Relaxed structures from a DFT study of Cd on In's site at the intrinsic stacking fault on (111) in InSb (F-43m)

They can include metastable forms, forms that only their symmetry keeps from distorting, and reference structures, such as a clean host or a free molecule. Many lattices were held, and may come from another functional. Learned potentials proposed many of the starting structures, and made any amorphous part.

A periodic cell with the fault and a point defect at one site (1 Cd, 59 In and 60 Sb atoms, charge -1), relaxed in r2SCAN:
120
Lattice="13.928 -8.0413 0 0 16.0826 0 0 0 18.9736" pbc="T T T"
In 9.288 -0.002 0.001
In 4.642 8.046 0.001
In 13.924 8.04 0.001
Sb 6.962 -4.021 2.826
Sb 11.606 -4.02 2.826
Sb 4.642 0.004 2.839
Sb 9.287 -0.001 2.841
Sb 2.324 4.019 2.839
Sb 6.959 4.019 2.839
Sb 11.605 4.022 2.826
Sb -0.001 8.041 2.826
Sb 4.642 8.044 2.841
Sb 9.285 8.041 2.826
Sb 13.925 8.04 2.841
Sb 2.321 12.062 2.826
In 9.285 -5.361 3.774
In 13.926 -5.357 3.783
In 2.323 -1.343 3.783
In 6.961 -1.342 3.783
In 11.609 -1.342 3.785
In 4.642 2.681 3.813
In 9.286 2.684 3.782
In 2.318 6.701 3.783
In 6.967 6.701 3.783
In 11.603 6.7 3.784
In -0.001 10.722 3.774
In 4.642 10.725 3.784
Sb 9.284 -5.36 6.617
Sb 2.321 -1.338 6.622
Sb 6.961 -1.339 6.622
Sb 11.609 -1.342 6.627
Sb 0.001 2.681 6.622
Sb 4.641 2.681 6.649
Sb 9.282 2.682 6.622
Sb 2.32 6.699 6.622
Sb 6.963 6.699 6.622
Sb 11.603 6.699 6.626
Sb -0.001 10.721 6.617
Sb 4.642 10.726 6.627
In 11.607 -6.699 7.573
In 4.641 -2.677 7.588
In 9.283 -2.68 7.573
In 2.311 1.335 7.607
In 6.974 1.334 7.604
In 11.604 1.343 7.573
In 0.002 5.359 7.588
In 4.642 5.374 7.606
In 9.283 5.36 7.588
In 2.321 9.38 7.573
In 6.965 9.379 7.573
In 0.002 13.401 7.573
Sb 4.641 -2.66 10.441
Sb 9.292 -2.688 10.427
Sb 11.617 1.336 10.427
Sb 2.349 1.357 10.437
Sb 6.939 1.354 10.435
Sb 4.642 5.329 10.436
Sb 0.016 5.351 10.441
Sb 9.266 5.351 10.441
Sb 13.919 5.354 10.427
Sb 2.318 9.392 10.427
Sb 6.965 9.393 10.427
Sb 11.596 9.377 10.427
In 9.285 -5.362 11.377
In 2.299 -1.308 11.354
In 6.983 -1.31 11.356
In 11.617 -1.349 11.366
In 0.016 2.646 11.355
In 9.268 2.646 11.355
Cd 4.647 2.679 11.386
In 13.926 2.681 11.378
In 2.358 6.703 11.355
In 6.924 6.704 11.354
In 11.592 6.693 11.366
In 4.641 10.736 11.366
Sb 9.285 -5.36 14.234
Sb 2.32 -1.325 14.22
Sb 6.964 -1.325 14.221
Sb 11.608 -1.34 14.226
Sb 0.012 2.673 14.22
Sb 4.642 2.681 14.207
Sb 9.272 2.673 14.22
Sb 2.334 6.695 14.221
Sb 6.95 6.694 14.22
Sb 11.606 6.701 14.226
Sb 0 10.722 14.234
Sb 4.643 10.724 14.226
In 11.617 -6.696 15.168
In 4.642 -2.67 15.158
In 9.277 -2.672 15.168
In 11.596 1.345 15.168
In 2.352 1.359 15.186
In 6.933 1.359 15.186
In 4.643 5.326 15.186
In 0.008 5.357 15.158
In 9.278 5.358 15.158
In 2.325 9.372 15.168
In 6.962 9.371 15.168
In 0.009 13.409 15.168
Sb 4.641 -2.674 18.009
Sb 9.286 -2.679 18.015
Sb 2.314 1.336 18.031
Sb 6.97 1.336 18.031
Sb 11.606 1.338 18.015
Sb 0.005 5.357 18.009
Sb 4.642 5.369 18.031
Sb 9.279 5.358 18.008
Sb 13.926 5.363 18.015
Sb 2.322 9.382 18.015
Sb 6.961 9.383 18.015
Sb 11.606 9.38 18.015
In 6.961 -4.017 18.958
In 11.609 -4.02 18.958
In 4.642 0.005 18.972
In 2.325 4.019 18.972
In 6.96 4.019 18.972
In 11.603 4.022 18.957
In 0.001 8.038 18.958
In 9.283 8.038 18.957
In 2.323 12.065 18.958

A periodic cell with the fault and a point defect at one site (1 Cd, 59 In and 60 Sb atoms, charge -1), relaxed in r2SCAN:
120
Lattice="13.928 -8.0413 0 0 16.0826 0 0 0 18.9736" pbc="T T T"
In 6.963 -4.02 -0.001
In 0.002 0.002 0.011
In 4.64 0.002 0.012
In 9.284 0.001 -0.001
In 2.321 4.018 0.012
In 11.608 4.022 -0.001
In 0 8.041 -0.001
In 4.643 8.041 -0.001
In 9.286 8.043 -0.001
Sb 6.959 -4.016 2.838
Sb 11.601 -4.018 2.823
Sb 0.011 0.007 2.847
Sb 4.63 0.007 2.847
Sb 9.278 0.002 2.838
Sb 2.32 4.007 2.848
Sb 6.968 4.024 2.823
Sb 11.611 4.026 2.838
Sb 0.001 8.035 2.838
Sb 4.641 8.035 2.838
Sb 9.291 8.044 2.838
Sb 2.321 12.057 2.823
In 9.283 -5.354 3.78
In 13.91 -5.351 3.815
In 6.951 -1.332 3.791
In 11.6 -1.341 3.78
In 4.658 2.69 3.814
In 9.287 2.687 3.78
In 2.321 6.687 3.791
In 6.97 6.701 3.78
In 11.619 6.709 3.791
In 0.004 10.718 3.78
In 4.638 10.717 3.78
In 2.32 14.723 3.813
Sb 9.276 -5.357 6.622
Sb 2.32 -1.309 6.632
Sb 6.948 -1.331 6.634
Sb 11.599 -1.335 6.622
Sb 0.029 2.663 6.633
Sb 4.613 2.664 6.632
Sb 9.292 2.685 6.622
Sb 2.32 6.683 6.634
Sb 6.97 6.705 6.622
Sb 11.621 6.711 6.634
Sb -0.001 10.713 6.622
Sb 4.643 10.713 6.622
In 11.624 -6.668 7.548
In 13.909 -2.713 7.548
In 6.945 1.372 7.547
In 4.66 5.33 7.548
In 0.035 13.401 7.549
In 4.606 13.402 7.548
In 9.273 -2.673 7.562
Cd 2.324 1.337 7.577
In 11.606 1.341 7.566
In 9.297 5.368 7.562
In 2.321 9.368 7.562
In 6.964 9.381 7.566
Sb 11.619 -6.693 10.414
Sb 9.284 -2.681 10.421
Sb 13.926 -2.696 10.414
Sb 2.321 1.34 10.397
Sb 6.95 1.349 10.414
Sb 11.606 1.34 10.424
Sb 4.643 5.345 10.414
Sb 9.284 5.361 10.422
Sb 2.32 9.381 10.422
Sb 6.963 9.382 10.424
Sb 0.013 13.41 10.415
Sb 4.627 13.409 10.414
In 9.294 -5.367 11.368
In 2.32 -1.303 11.386
In 6.954 -1.336 11.355
In 11.613 -1.347 11.367
In 0.031 2.662 11.386
In 4.609 2.661 11.386
In 9.275 2.674 11.367
In 13.927 2.692 11.368
In 2.32 6.691 11.355
In 6.953 6.696 11.367
In 11.612 6.705 11.355
In 4.64 10.732 11.367
Sb 9.286 -5.36 14.227
Sb 13.924 -5.359 14.242
Sb 6.96 -1.338 14.217
Sb 11.608 -1.34 14.227
Sb 4.648 2.684 14.242
Sb 9.284 2.681 14.227
Sb 2.321 6.698 14.217
Sb 6.963 6.701 14.228
Sb 11.61 6.704 14.217
Sb 0 10.722 14.228
Sb 4.643 10.723 14.227
Sb 2.321 14.739 14.242
In 4.644 -2.678 15.182
In 9.281 -2.676 15.17
In 2.323 1.342 15.182
In 6.965 1.338 15.182
In 11.606 1.341 15.176
In 0.002 5.362 15.182
In 4.641 5.364 15.182
In 9.292 5.365 15.17
In 13.926 5.361 15.182
In 2.322 9.377 15.17
In 6.964 9.382 15.175
In 11.605 9.38 15.182
Sb 11.608 -6.703 18.024
Sb 4.644 -2.677 18.024
Sb 9.28 -2.677 18.014
Sb 2.321 1.341 18.027
Sb 6.962 1.338 18.025
Sb 11.606 1.341 18.022
Sb 0.003 5.361 18.025
Sb 4.639 5.361 18.025
Sb 9.29 5.364 18.014
Sb 13.926 5.364 18.024
Sb 2.321 9.376 18.014
Sb 6.964 9.382 18.022
In 11.602 -4.017 18.96
In 6.969 4.024 18.961
In 2.321 12.057 18.96

A periodic cell with the fault and a point defect at one site (1 Cd, 59 In and 60 Sb atoms, charge -1), relaxed in r2SCAN:
120
Lattice="13.928 -8.0413 0 0 16.0826 0 0 0 18.9736" pbc="T T T"
Sb 6.964 -4.02 2.827
Sb 11.61 -4.023 2.825
Sb 4.647 -0.003 2.838
Sb 9.284 -0.001 2.826
Sb 2.32 4.028 2.838
Sb 6.958 4.018 2.826
Sb 11.603 4.021 2.826
Sb -0.001 8.043 2.826
Sb 4.64 8.043 2.826
Sb 9.283 8.04 2.826
Sb 13.921 8.038 2.839
Sb 2.32 12.067 2.825
In 9.287 -5.36 3.772
In 2.32 -1.335 3.783
In 6.966 -1.341 3.781
In 11.607 -1.342 3.771
In 0.003 2.678 3.783
In 4.637 2.678 3.783
In 9.282 2.681 3.772
In 2.32 6.705 3.781
In 6.962 6.7 3.772
In 11.602 6.7 3.781
In 0 10.724 3.772
In 4.64 10.724 3.772
Sb 9.284 -5.36 6.617
Sb 2.32 -1.336 6.627
Sb 6.966 -1.342 6.624
Sb 11.605 -1.34 6.617
Sb 0.002 2.678 6.627
Sb 4.638 2.679 6.627
Sb 9.283 2.681 6.617
Sb 2.32 6.705 6.623
Sb 6.962 6.7 6.617
Sb 11.602 6.699 6.623
Sb -0.001 10.722 6.617
Sb 4.641 10.723 6.617
In 11.604 -6.701 7.575
In 4.641 -2.68 7.576
In 9.287 -2.681 7.578
In 2.321 1.341 7.606
In 6.963 1.34 7.575
In 11.605 1.341 7.571
In -0.001 5.361 7.575
In 4.641 5.362 7.575
In 9.283 5.361 7.578
In 13.927 5.36 7.575
In 2.321 9.384 7.578
In 6.963 9.381 7.571
Sb 4.641 -2.679 10.426
Sb 9.284 -2.682 10.431
Sb 6.96 1.34 10.426
Sb 11.605 1.34 10.425
Sb 0 5.36 10.425
Sb 4.64 5.36 10.425
Sb 9.282 5.36 10.431
Sb 13.926 5.363 10.426
Sb 2.319 9.383 10.431
Sb 6.962 9.382 10.425
Sb 11.607 9.38 10.425
Sb 2.32 1.339 10.454
In 13.916 -5.355 11.41
In 6.962 -1.34 11.39
In 11.608 -1.341 11.382
In 4.65 2.686 11.413
In 9.282 2.676 11.382
In 13.924 2.684 11.382
In 2.32 6.7 11.389
In 6.958 6.702 11.382
In 11.603 6.7 11.39
In 4.641 10.724 11.382
In 9.286 10.718 11.383
In 2.319 14.729 11.413
Sb 2.32 -1.309 14.244
Sb 6.948 -1.331 14.243
Sb 11.599 -1.333 14.236
Sb 0.021 2.669 14.241
Sb 4.614 2.665 14.244
Sb 9.291 2.686 14.236
Sb 13.925 2.671 14.236
Sb 2.321 6.683 14.242
Sb 6.97 6.707 14.236
Sb 11.623 6.711 14.243
Sb 4.642 10.714 14.236
Sb 9.275 10.725 14.236
In 11.622 -6.67 15.158
In 9.273 -2.672 15.17
In 13.91 -2.708 15.158
Cd 2.314 1.344 15.175
In 11.604 1.342 15.177
In 6.945 1.371 15.157
In 4.66 5.33 15.156
In 9.299 5.371 15.169
In 2.32 9.367 15.169
In 6.962 9.382 15.177
In 0.036 13.401 15.157
In 4.607 13.403 15.158
Sb 11.618 -6.707 18.011
Sb 4.641 -2.667 18.011
Sb 9.286 -2.682 18.018
Sb 2.32 1.34 17.987
Sb 6.951 1.334 18.011
Sb 11.606 1.341 18.022
Sb 0.011 5.353 18.011
Sb 4.63 5.354 18.01
Sb 9.281 5.359 18.017
Sb 2.32 9.385 18.017
Sb 6.963 9.382 18.022
Sb -0.001 13.416 18.011
In 6.955 -4.013 18.955
In 11.615 -4.026 18.952
In 0.033 0.02 18.969
In 4.61 0.019 18.969
In 9.276 0.004 18.955
In 2.321 3.983 18.97
In 6.953 4.016 18.952
In 11.613 4.028 18.954
In 0.001 8.031 18.955
In 4.64 8.032 18.954
In 9.294 8.045 18.954
In 2.32 12.073 18.952

A periodic cell with the fault and a point defect at one site (1 Cd, 59 In and 60 Sb atoms, charge -1), relaxed in r2SCAN:
120
Lattice="13.928 -8.0413 0 0 16.0826 0 0 0 18.9736" pbc="T T T"
In 0.013 0.007 0.003
In 4.643 -0.018 0.03
In 9.274 0.007 0.004
In 2.305 4.03 0.026
In 6.981 4.03 0.029
In 4.643 8.028 0.004
Sb 11.598 -4.016 2.835
Sb 0.016 0.009 2.843
Sb 4.642 0.036 2.846
Sb 9.269 0.009 2.844
Sb 13.919 0.005 2.836
Sb 2.344 4.008 2.842
Sb 6.934 4.004 2.845
Sb 11.613 4.026 2.836
Sb 4.643 8.023 2.843
Sb 9.292 8.046 2.836
Sb 2.321 12.054 2.836
Sb 6.962 12.054 2.836
In 9.284 -5.36 3.773
In 2.358 -1.339 3.755
In 6.927 -1.338 3.756
In 11.593 -1.332 3.77
In 0.016 2.71 3.756
Cd 4.636 2.687 3.773
In 9.266 2.712 3.756
In 2.303 6.672 3.756
In 6.982 6.67 3.756
In 11.62 6.709 3.77
In 0 10.723 3.773
In 4.642 10.706 3.77
Sb 9.284 -5.361 6.619
Sb 2.323 -1.327 6.61
Sb 6.962 -1.326 6.61
Sb 11.608 -1.341 6.618
Sb 0.013 2.675 6.61
Sb 4.642 2.68 6.583
Sb 9.272 2.676 6.61
Sb 2.332 6.692 6.61
Sb 6.953 6.692 6.61
Sb 11.606 6.701 6.618
Sb 0 10.721 6.619
Sb 4.643 10.723 6.618
In 11.616 -6.695 7.558
In 4.643 -2.671 7.558
In 9.276 -2.674 7.558
In 11.596 1.346 7.559
In 2.355 1.36 7.574
In 6.93 1.36 7.573
In 4.643 5.322 7.574
In 0.008 5.356 7.558
In 9.279 5.357 7.558
In 2.323 9.37 7.559
In 6.964 9.37 7.559
In 0.01 13.407 7.558
Sb 11.608 -6.7 10.418
Sb 4.643 -2.681 10.419
Sb 9.282 -2.681 10.418
Sb 2.317 1.337 10.431
Sb 6.967 1.339 10.431
Sb 11.606 1.342 10.419
Sb 0 5.361 10.419
Sb 4.643 5.364 10.431
Sb 9.284 5.36 10.419
Sb 2.32 9.379 10.419
Sb 6.965 9.38 10.419
Sb 0.002 13.402 10.418
In 9.285 -5.362 11.374
In 2.322 -1.342 11.381
In 6.963 -1.34 11.381
In 11.604 -1.341 11.37
In -0.001 2.681 11.381
In 4.641 2.679 11.379
In 9.285 2.68 11.381
In 2.321 6.7 11.381
In 6.964 6.701 11.381
In 11.606 6.701 11.37
In -0.001 10.722 11.374
In 4.641 10.719 11.37
Sb 9.285 -5.36 14.231
Sb 2.324 -1.339 14.236
Sb 6.962 -1.339 14.236
Sb 11.601 -1.336 14.226
Sb 0.003 2.682 14.236
Sb 4.644 2.681 14.236
Sb 9.283 2.682 14.236
Sb 2.321 6.699 14.236
Sb 6.965 6.698 14.236
Sb 11.614 6.705 14.226
Sb 0.001 10.721 14.231
Sb 4.644 10.715 14.226
In 11.609 -6.698 15.183
In 9.284 -2.679 15.183
In 13.921 -2.676 15.178
In 2.325 1.342 15.195
In 6.962 1.341 15.196
In 11.605 1.343 15.183
In 4.643 5.359 15.196
In 9.295 5.366 15.178
In 2.322 9.379 15.183
In 6.966 9.378 15.183
In 0.004 13.402 15.183
In 4.643 13.394 15.178
Sb 11.613 -6.699 18.025
Sb 9.28 -2.676 18.026
Sb 13.922 -2.677 18.015
Sb 2.334 1.347 18.034
Sb 6.952 1.347 18.035
Sb 11.601 1.343 18.025
Sb 4.643 5.347 18.035
Sb 9.291 5.364 18.016
Sb 2.322 9.375 18.026
Sb 6.963 9.375 18.026
Sb 0.005 13.406 18.025
Sb 4.643 13.397 18.016
In 11.604 -4.015 18.97
In 13.922 0 18.97
In 11.61 4.027 18.97
In 9.292 8.041 18.97
In 2.325 12.057 18.97
In 6.961 12.057 18.97

A periodic cell with the fault and a point defect at one site (1 Cd, 59 In and 60 Sb atoms, charge -1), relaxed in r2SCAN:
120
Lattice="13.928 -8.0413 0 0 16.0826 0 0 0 18.9736" pbc="T T T"
Sb 6.965 -4.022 2.829
Sb 11.617 -4.029 2.821
Sb 0 0 2.802
Sb 4.63 -0.006 2.822
Sb 9.284 0 2.832
Sb 2.309 4.013 2.821
Sb 6.96 4.019 2.829
Sb 11.606 4.034 2.821
Sb -0.001 8.044 2.829
Sb 4.641 8.041 2.832
Sb 9.297 8.035 2.821
Sb 2.32 12.076 2.822
In 9.294 -5.366 3.763
In 11.608 -1.351 3.765
In 2.289 -1.322 3.781
In 6.953 -1.337 3.765
In -0.001 2.643 3.781
In 4.632 2.676 3.764
In 9.292 2.687 3.764
In 2.318 6.691 3.765
In 6.973 6.705 3.765
In 11.638 6.72 3.78
In -0.001 10.733 3.763
In 4.634 10.728 3.765
Sb 9.287 -5.362 6.613
Sb 13.926 -5.354 6.627
Sb 2.326 -1.343 6.627
Sb 6.962 -1.343 6.613
Sb 11.607 -1.339 6.613
Sb 4.638 2.679 6.614
Sb 9.281 2.682 6.613
Sb 13.926 2.684 6.613
Sb 2.317 6.702 6.613
Sb 6.962 6.699 6.613
Sb 11.599 6.698 6.626
Sb 4.643 10.724 6.613
In 11.608 -6.702 7.575
In 4.643 -2.681 7.578
In 9.286 -2.68 7.564
In 2.317 1.339 7.576
In 6.962 1.339 7.563
In 11.604 1.343 7.563
In -0.001 5.363 7.577
In 4.639 5.362 7.564
In 9.282 5.36 7.577
In 2.321 9.384 7.563
In 6.964 9.381 7.564
In -0.001 13.406 7.575
Sb 11.605 -6.701 10.43
Sb 4.641 -2.681 10.432
Sb 9.283 -2.678 10.42
Sb 13.926 -2.679 10.432
Sb 2.318 1.34 10.431
Sb 6.964 1.34 10.42
Sb 11.603 1.339 10.42
Sb 4.641 5.363 10.42
Sb 9.282 5.36 10.431
Sb 13.926 5.362 10.43
Sb 2.321 9.38 10.42
Sb 6.96 9.381 10.42
In 9.28 -5.359 11.376
In 13.925 -5.36 11.395
In 6.962 -1.339 11.384
In 11.603 -1.34 11.384
In 4.643 2.682 11.375
In 9.283 2.679 11.383
In 13.926 2.677 11.374
In 2.32 6.701 11.384
In 6.961 6.703 11.383
In 11.603 6.701 11.394
In 4.639 10.72 11.384
In 2.32 14.742 11.395
Sb 9.279 -5.357 14.225
Sb 2.308 -1.333 14.245
Sb 6.958 -1.337 14.237
Sb 11.606 -1.346 14.237
Sb -0.001 2.667 14.245
Sb 4.648 2.684 14.224
Sb 9.29 2.684 14.237
Sb 2.32 6.695 14.237
Sb 6.969 6.705 14.237
Sb 11.619 6.709 14.243
Sb -0.001 10.715 14.223
Sb 4.637 10.725 14.238
In 11.589 -6.691 15.215
In 4.63 -2.673 15.189
In 9.278 -2.681 15.184
In 6.967 1.347 15.183
In 11.61 1.336 15.183
In 2.338 1.351 15.214
In -0.001 5.347 15.189
In 4.648 5.361 15.183
In 9.298 5.369 15.188
In 2.317 9.377 15.183
In 6.961 9.388 15.183
In -0.001 13.382 15.213
Sb 11.639 -6.721 18.035
Sb 4.628 -2.672 18.032
Sb 9.278 -2.677 18.026
Sb 2.293 1.324 18.033
Sb 6.971 1.344 18.025
Sb 11.605 1.331 18.025
Sb -0.001 5.343 18.032
Sb 4.648 5.365 18.025
Sb 9.299 5.369 18.031
Sb 2.321 9.373 18.025
Sb 6.957 9.384 18.026
Sb -0.001 13.431 18.032
In 11.59 -4.053 18.944
In 4.625 0.029 18.944
In 2.337 3.99 18.944
In 11.64 4.021 18.944
In 9.305 8.071 18.943
In 2.287 12.063 18.944
In 6.951 -4.014 18.958
In 9.285 0 18.963
In 6.976 4.028 18.957
In -0.001 8.026 18.957
In 4.642 8.042 18.963
Cd 0.004 16.078 18.968
